Relaxed surfaces of LaLuSc2O6 (Pmc21)

Miller indices refer to the conventional cell with roughly a = 8.0 Å, b = 5.5 Å, c = 5.7 Å. A slab's termination, or an adsorbate's site, needn't be the most stable one. Unless it was free, the lattice is the bulk crystal's, which may come from another functional.

A (010) slab (4 La, 4 Lu, 24 O and 8 Sc atoms), relaxed in r2SCAN:
40
Lattice="5.7342 0 0 0 8.003 0 0 0 26.0198" pbc="T T F"
O 3.759 2.29 8.064
O 3.759 5.713 8.064
La 2.996 0 8.498
O 5.393 0 8.633
O 0.593 4.001 8.688
Lu 2.73 4.001 8.834
Sc 5.574 2.075 8.925
Sc 5.574 5.928 8.925
O 1.738 1.524 9.9
O 1.738 6.479 9.9
O 4.825 1.96 10.753
O 4.825 6.043 10.753
O 3.138 4.001 10.923
La 0.309 0 11.455
Sc 2.863 2.031 11.57
Sc 2.863 5.972 11.57
Lu 5.263 4.001 11.935
O 2.792 0 12.151
O 1.166 2.617 12.71
O 1.166 5.385 12.71
O 4.033 2.617 13.31
O 4.033 5.385 13.31
O 5.66 0 13.868
Lu 2.396 4.001 14.085
Sc 5.73 2.031 14.45
Sc 5.73 5.972 14.45
La 3.177 0 14.565
O 0.271 4.001 15.097
O 1.958 1.96 15.267
O 1.958 6.043 15.267
O 4.605 1.524 16.12
O 4.605 6.479 16.12
Sc 2.706 2.075 17.095
Sc 2.706 5.928 17.095
Lu 5.598 4.001 17.186
O 3.46 4.001 17.332
O 2.526 0 17.387
La 0.128 0 17.522
O 0.892 2.29 17.956
O 0.892 5.713 17.956

A (001) slab (4 La, 4 Lu, 24 O and 8 Sc atoms), relaxed in r2SCAN with the first 16 atoms held:
40
Lattice="5.4942 0 0 0 8.003 0 0 0 26.4622" pbc="T T F"
Lu 4.217 4.001 11.438
O 0.869 0 11.625
Sc 1.4 2.091 11.787
Sc 1.4 5.912 11.787
La 4.046 0 12.083
O 2.146 4.001 12.164
O 5.19 2.598 12.908
O 5.19 5.405 12.908
O 2.413 1.624 13.554
O 2.413 6.379 13.554
Lu 1.277 4.001 14.305
O 4.625 0 14.492
Sc 4.094 2.091 14.654
Sc 4.094 5.912 14.654
La 1.448 0 14.95
O 3.349 4.001 15.031
O 2.197 2.014 8.037
O 2.197 5.989 8.037
O 4.593 0 8.711
Lu 1.548 4.001 8.809
Sc 3.993 1.973 8.973
Sc 3.993 6.03 8.973
La 1.402 0 9.085
O 3.591 4.001 9.266
O 0.266 2.57 10.04
O 0.266 5.432 10.04
O 3.079 1.634 10.677
O 3.079 6.369 10.677
O 0.355 2.554 15.661
O 0.355 5.449 15.661
O 2.988 1.551 16.383
O 2.988 6.452 16.383
Lu 4.039 4.001 17.279
Sc 1.21 2.177 17.439
Sc 1.21 5.826 17.439
O 0.939 0 17.483
La 4.131 0 17.815
O 2.023 4.001 17.876
O 4.917 2.301 18.285
O 4.917 5.702 18.285

A (211) slab (8 La, 8 Lu, 48 O and 16 Sc atoms), relaxed in r2SCAN with the first 32 atoms held:
80
Lattice="7.9415 0 0 -0.3394 11.2694 0 0 0 26.5192" pbc="T T F"
O 5.145 0.664 11.136
Lu 4.72 9.452 11.646
Lu 0.616 9.354 11.745
Sc 3.157 0.704 11.816
Sc 7.164 0.731 11.789
O 5 5.816 11.937
Sc 3.023 6.494 11.917
Sc 6.958 6.467 11.944
La 5.341 3.492 11.974
O 1.005 7.147 11.978
La 1.267 3.417 12.05
O 1.199 0.717 12.467
O 3.407 2.538 12.937
O 6.455 10.228 12.857
O 7.533 4.759 13.002
O 3.812 8.046 13.065
O 6.679 2.025 13.454
O 3.392 10.929 13.533
O 2.654 5.441 13.698
O 6.714 7.261 13.856
O 1.005 9.14 13.954
Lu 0.919 6.659 14.463
Lu 4.757 6.561 14.562
Sc 3.023 9.207 14.606
Sc 6.958 9.18 14.634
Sc 7.164 3.701 14.734
La 1.539 0.699 14.791
O 1.199 3.023 14.754
Sc 3.157 3.674 14.761
O 5.145 4.354 14.795
La 5.408 0.624 14.867
O 5 9.193 15.284
O 3.003 5.493 8.092
O 6.653 7.422 8.145
O 2.915 0.006 8.278
O 6.834 1.358 8.298
O 1.033 3.192 8.421
Lu 4.887 0.844 9.022
Lu 1.098 0.999 8.96
Sc 7.037 3.258 9.003
Sc 2.893 3.726 9.037
La 5.022 6.238 9.138
La 1.048 6.418 9.054
Sc 6.821 9.137 9.11
O 4.943 3.339 9.225
O 0.95 8.71 9.151
Sc 2.814 9.458 9.176
O 4.888 9.922 9.25
O 7.148 5.225 10.024
O 3.433 7.626 10.139
O 2.634 1.924 10.211
O -0.293 10.832 10.241
O 2.501 4.852 10.676
O 7.409 2.493 10.79
O 6.521 8.251 10.904
O 2.586 10.08 11.049
O 2.687 7.385 15.61
O 7.225 10.998 15.734
O 3.681 1.958 15.767
O 0.054 5.247 15.802
O 2.462 10.456 16.262
O 6.817 2.54 16.404
O 7.461 8.13 16.394
O 2.876 4.52 16.718
O 5.14 6.304 16.916
Lu 0.895 3.625 17.213
Lu 5.199 3.866 17.256
O 5.307 0.209 17.377
Sc 7.262 6.265 17.367
Sc 3.031 6.5 17.41
Sc 7.342 0.669 17.55
Sc 3.458 1.172 17.592
O 1.311 1.529 17.552
La 5.294 9.164 17.607
La 1.223 9.106 17.749
O 1.139 6.679 18.085
O 7.08 4.475 18.216
O 3.391 8.265 18.377
O 4.182 2.634 18.529
O 7.275 10.253 18.536

A (210) slab (8 La, 8 Lu, 48 O and 16 Sc atoms), relaxed in r2SCAN:
80
Lattice="5.7342 0 0 0 13.5938 0 0 0 29.601" pbc="T T F"
O 2.922 9.991 8.103
O 1.555 6.118 8.546
O 4.288 5.877 8.64
La 2.994 7.854 8.835
Sc 2.805 4.642 9.041
O 1.246 3.244 9.318
Lu 2.416 1.374 9.528
Sc 2.728 11.26 9.473
O 0.458 0.488 9.61
O 3.891 2.944 9.791
O 3.322 13.136 10.208
La 0.108 5.834 10.29
Sc 5.654 2.333 10.516
O 1.095 10.928 10.548
O 1.537 8.033 10.833
O 4.013 10.564 10.845
O 2.664 5.377 11.008
O 4.418 7.691 10.956
Lu 5.423 12.641 10.957
Sc 5.657 9.292 11.085
O 1.846 1.703 11.614
O 4.724 1.084 12.001
O 5.57 3.925 12.021
Sc 2.812 7.129 12.197
La 3.16 3.59 12.293
Sc 2.92 0.125 12.382
Lu 2.527 10.516 12.577
O 1.146 12.605 12.681
O 0.371 9.669 12.98
O 3.987 12.104 13.093
O 1.159 6.547 13.517
O 3.269 8.736 13.539
O 4.033 6.035 13.667
La 0.317 1.442 13.882
Sc 0.023 4.834 13.912
Sc 0.012 11.467 14.053
O 1.789 3.759 14.206
O 2.757 0.992 14.252
Lu 5.364 8.014 14.276
O 4.711 3.216 14.704
O 1.844 10.918 14.897
Lu 2.497 6.121 15.325
O 5.624 13.142 15.349
O 4.656 10.376 15.395
Sc 2.879 2.667 15.548
Sc 2.89 9.3 15.689
La 3.184 12.693 15.719
O 1.165 8.099 15.934
O 0.402 5.399 16.062
O 4.026 7.588 16.084
O 1.12 2.031 16.508
O 3.238 4.466 16.621
O 4.014 1.53 16.92
Lu 5.394 3.619 17.024
Sc 0.053 0.416 17.219
La 0.293 10.544 17.308
Sc 5.679 7.005 17.404
O 2.703 10.21 17.58
O 1.857 13.051 17.6
O 4.713 12.431 17.987
Sc 2.789 4.842 18.516
Lu 2.556 1.494 18.644
O 1.551 6.444 18.645
O 5.531 8.757 18.593
O 1.146 3.57 18.756
O 4.404 6.102 18.768
O 3.962 3.206 19.053
Sc 2.787 11.802 19.085
La 2.975 8.3 19.311
O 0.455 0.998 19.393
O 1.024 11.19 19.81
O 3.325 0.053 19.991
Sc 5.595 2.875 20.128
Lu 5.284 12.761 20.073
O 4.113 10.891 20.283
Sc 5.672 9.492 20.56
La 0.127 6.281 20.766
O 1.421 8.257 20.961
O 4.422 8.016 21.055
O 0.055 4.143 21.498

A (100) slab (8 La, 8 Lu, 48 O and 16 Sc atoms), relaxed in r2SCAN:
80
Lattice="5.7342 0 0 0 10.9883 0 0 0 31.6459" pbc="T T F"
O 3.245 7.539 7.806
O 0.378 8.943 7.806
Lu 5.286 7.062 8.235
Lu 2.419 9.42 8.235
O 1.281 0.237 9.288
O 4.148 5.257 9.288
O 1.008 5.847 9.317
O 3.875 10.636 9.317
Sc 2.8 6.663 9.648
Sc 5.667 9.819 9.648
Sc 2.878 1.347 9.871
Sc 0.011 4.147 9.871
O 4.666 7.953 10.1
O 1.798 8.53 10.1
O 4.491 2.555 10.289
O 1.624 2.939 10.289
O 2.726 0.836 11.848
La 0.256 1.461 11.809
La 3.123 4.033 11.809
O 5.593 4.659 11.848
O 2.685 6.361 11.795
La 0.287 7.004 11.783
La 3.154 9.478 11.783
O 5.552 10.121 11.795
O 4.58 7.938 13.394
O 1.713 8.544 13.394
O 4.616 2.421 13.456
O 1.749 3.073 13.456
Sc 2.85 1.393 13.922
Sc 5.717 4.102 13.922
Sc 2.844 6.89 13.9
Sc 5.711 9.593 13.9
O 1.106 0.298 14.409
O 3.974 5.197 14.409
O 1.113 5.792 14.444
O 3.98 10.691 14.444
Lu 5.37 1.271 15.807
O 3.228 2.148 15.837
O 0.36 3.346 15.837
Lu 2.503 4.223 15.807
Lu 5.37 6.765 15.839
O 3.228 7.643 15.809
O 0.36 8.84 15.809
Lu 2.503 9.717 15.839
O 1.113 0.298 17.202
O 3.98 5.196 17.202
O 1.106 5.792 17.237
O 3.974 10.691 17.237
Sc 2.844 1.396 17.746
Sc 5.711 4.098 17.746
Sc 2.85 6.887 17.724
Sc 5.717 9.596 17.724
O 4.616 7.916 18.19
O 1.749 8.567 18.19
O 4.58 2.444 18.252
O 1.713 3.05 18.252
O 2.726 6.33 19.798
La 0.256 6.956 19.837
La 3.123 9.527 19.837
O 5.593 10.153 19.798
O 2.685 0.867 19.851
La 0.287 1.51 19.863
La 3.154 3.984 19.863
O 5.552 4.627 19.851
O 4.491 8.049 21.357
O 1.624 8.433 21.357
O 4.666 2.459 21.546
O 1.798 3.035 21.546
Sc 2.878 6.841 21.775
Sc 0.011 9.641 21.775
Sc 2.8 1.169 21.998
Sc 5.667 4.325 21.998
O 1.008 0.352 22.329
O 3.875 5.142 22.329
O 1.281 5.731 22.358
O 4.148 10.751 22.358
Lu 5.286 1.568 23.411
Lu 2.419 3.926 23.411
O 3.245 2.045 23.84
O 0.378 3.449 23.84
